Relaxed point defects in Ca2MgO3 (P-3m1)

Each is one defect in a periodic cell, named by the atoms that it adds and removes. Nearby atoms may have rearranged, and its site needn't be the most stable one. Unless it was free, the lattice is the bulk crystal's, which may come from another functional.

Na in place of one Ca atom (Ca17Mg9NaO27, charge +1), loosely relaxed in r2SCAN:
54
Lattice="-9.7709 0 0 -4.8854 -8.4618 0 -4.8854 2.8206 7.999" pbc="T T T"
Mg -9.771 -5.705 0.022
O -4.884 -4.556 1.115
O -9.77 -1.969 1.123
O -6.55 -1.8 1.142
O -3.218 -1.801 1.142
O -9.771 -7.554 1.168
O -13.871 -7.46 1.218
O -5.674 -7.46 1.216
O -11.44 -4.751 1.168
O -8.099 -4.75 1.168
Ca -11.426 -6.554 2.631
Ca -8.112 -6.555 2.627
Ca -13.037 -3.757 2.584
Ca -9.77 -3.782 2.572
Ca -6.502 -3.757 2.585
Ca -4.885 -0.954 2.579
Ca -11.327 -0.925 2.594
Ca -8.214 -0.923 2.594
Na -14.655 -6.382 2.911
O -9.768 -5.69 3.963
O -14.653 -2.821 4.022
O -11.389 -2.8 3.963
O -8.15 -2.798 3.961
O -9.771 -0.012 4.049
O -6.531 -0.008 3.955
O -3.238 -0.01 3.955
O -12.948 -5.579 4.068
O -6.591 -5.582 4.068
Ca -14.657 -4.692 5.385
Ca -11.367 -4.674 5.432
Ca -8.168 -4.671 5.431
Ca -13.007 -1.913 5.422
Ca -6.53 -1.914 5.421
Ca -9.768 -1.849 5.37
Ca -11.405 0.932 5.357
Ca -8.135 0.932 5.357
Ca -4.883 0.882 5.368
O -9.769 -3.656 6.76
O -14.654 -0.99 6.814
O -11.414 -0.917 6.823
O -8.124 -0.918 6.822
O -9.77 1.841 6.787
O -13.033 1.872 6.835
O -6.508 1.868 6.836
O -12.985 -3.851 6.931
O -16.323 -3.848 6.93
Mg -14.658 2.543 7.869
Mg -11.256 2.684 7.875
Mg -8.284 2.685 7.874
Mg -11.264 -2.703 7.979
Mg -8.274 -2.7 7.978
Mg -16.294 -0.048 7.987
Mg -13.016 -0.047 7.986
Mg -9.769 -0.013 7.969

Na in place of one Ca atom (Ca47Mg24NaO72, charge -1), relaxed in r2SCAN:
144
Lattice="4.8854 8.4618 -7.999 4.8854 8.4618 7.999 9.7709 -5.6412 -7.999" pbc="T T T"
Ca 13.06 1.927 -13.415
Na 14.657 4.7 -13.404
O 11.4 2.821 -11.999
O 12.986 5.666 -11.953
Ca 11.406 0.945 -10.583
Ca 9.781 3.763 -10.582
Ca 13.047 3.772 -10.609
Ca 8.145 6.58 -10.58
Ca 11.4 6.581 -10.575
Ca 14.656 6.559 -10.608
O 11.406 -0.931 -9.175
O 9.771 1.883 -9.162
O 13.026 1.882 -9.154
O 8.147 4.699 -9.162
O 11.398 4.698 -9.152
O 14.658 4.7 -9.151
O 6.519 7.512 -9.175
O 9.767 7.523 -9.155
O 13.03 7.524 -9.152
O 16.282 7.522 -9.154
Mg 9.773 -5.599 -7.964
Mg 11.362 -2.843 -7.964
Mg 9.773 -0.015 -7.994
Mg 13.017 -0.007 -7.995
Mg 8.144 2.818 -7.997
Mg 11.407 2.819 -8.003
Mg 9.769 5.639 -7.997
Mg 13.031 5.639 -8.007
Mg 6.512 5.652 -7.995
Mg 8.13 8.468 -7.994
Mg 11.4 8.464 -7.996
Mg 14.661 8.456 -8.003
Mg 17.914 8.474 -7.995
O 9.772 -1.848 -6.882
O 6.545 9.383 -6.881
O 8.14 0.937 -6.837
O 11.402 0.937 -6.833
O 6.515 3.757 -6.834
O 9.77 3.759 -6.832
O 13.029 3.76 -6.832
O 4.886 6.582 -6.837
O 8.139 6.577 -6.834
O 11.397 6.582 -6.833
O 14.657 6.58 -6.832
O 9.773 9.406 -6.833
O 13.029 9.403 -6.833
O 16.29 9.401 -6.833
Ca 8.17 -0.99 -5.417
Ca 11.374 -0.992 -5.416
Ca 6.521 1.87 -5.418
Ca 9.771 1.868 -5.422
Ca 13.025 1.869 -5.418
Ca 4.888 4.71 -5.414
Ca 8.136 4.706 -5.417
Ca 11.399 4.699 -5.417
Ca 14.658 4.7 -5.418
Ca 9.761 7.527 -5.42
Ca 13.029 7.522 -5.418
Ca 16.293 7.529 -5.418
Ca 6.485 7.567 -5.415
Ca 8.088 10.344 -5.416
Ca 11.392 10.345 -5.417
Ca 14.667 10.348 -5.422
O 6.514 0.003 -4
O 9.771 -0.001 -4
O 4.887 2.819 -4.001
O 8.144 2.816 -3.998
O 11.398 2.819 -4.003
O 3.255 5.637 -4.002
O 6.518 5.635 -3.997
O 9.77 5.641 -4.002
O 13.03 5.639 -4.001
O 4.886 8.41 -3.951
O 8.144 8.46 -3.999
O 11.399 8.462 -4.002
O 14.657 8.464 -4.003
O 6.559 11.307 -3.951
O 9.778 11.281 -3.997
O 13.032 11.283 -3.998
Ca 4.888 0.938 -2.581
Ca 8.145 0.929 -2.583
Ca 11.398 0.931 -2.584
Ca 3.254 3.76 -2.576
Ca 6.512 3.757 -2.581
Ca 9.77 3.758 -2.582
Ca 13.024 3.757 -2.577
Ca 4.884 6.577 -2.576
Ca 8.138 6.584 -2.582
Ca 11.402 6.58 -2.576
Ca 14.658 6.587 -2.577
Ca 6.497 9.412 -2.609
Ca 9.766 9.404 -2.582
Ca 13.03 9.404 -2.582
Ca 8.145 12.226 -2.576
Ca 11.401 12.225 -2.581
O 3.269 1.88 -1.177
O 6.518 1.877 -1.162
O 9.769 1.879 -1.163
O 13.024 1.87 -1.177
O 4.888 4.691 -1.155
O 8.141 4.698 -1.164
O 11.389 4.701 -1.177
O 14.657 4.701 -1.173
O 6.518 7.52 -1.154
O 9.771 7.522 -1.163
O 13.022 7.531 -1.178
O 8.146 10.339 -1.155
O 11.401 10.345 -1.163
O 9.78 13.165 -1.155
Mg 4.875 2.816 0.004
Mg 8.146 2.819 0.003
Mg 11.415 2.826 0.005
Mg 6.515 5.64 0.003
Mg 9.783 5.636 0.002
Mg 13.069 5.618 0.034
Mg 4.885 8.461 -0.007
Mg 8.14 8.463 -0.005
Mg 11.41 8.454 0.002
Mg 6.514 11.283 -0.007
Mg 9.773 11.282 0.003
O 13.001 3.743 1.117
O 3.256 3.759 1.161
O 6.517 3.762 1.165
O 9.772 3.763 1.163
O 4.888 6.577 1.166
O 8.145 6.58 1.165
O 11.401 6.58 1.16
O 6.515 9.401 1.167
O 9.773 9.399 1.165
O 8.147 12.222 1.165
Ca 4.878 4.693 2.585
Ca 8.155 4.699 2.581
Ca 11.457 4.702 2.582
Ca 6.515 7.519 2.581
Ca 9.783 7.514 2.582
Ca 8.145 10.342 2.581
O 3.259 5.644 3.997
O 6.516 5.641 3.998
O 9.769 5.639 3.999
O 4.887 8.463 3.998
O 8.145 8.46 3.997
O 6.513 11.28 3.998
Ca 4.885 6.584 5.423
Ca 6.517 9.4 5.424
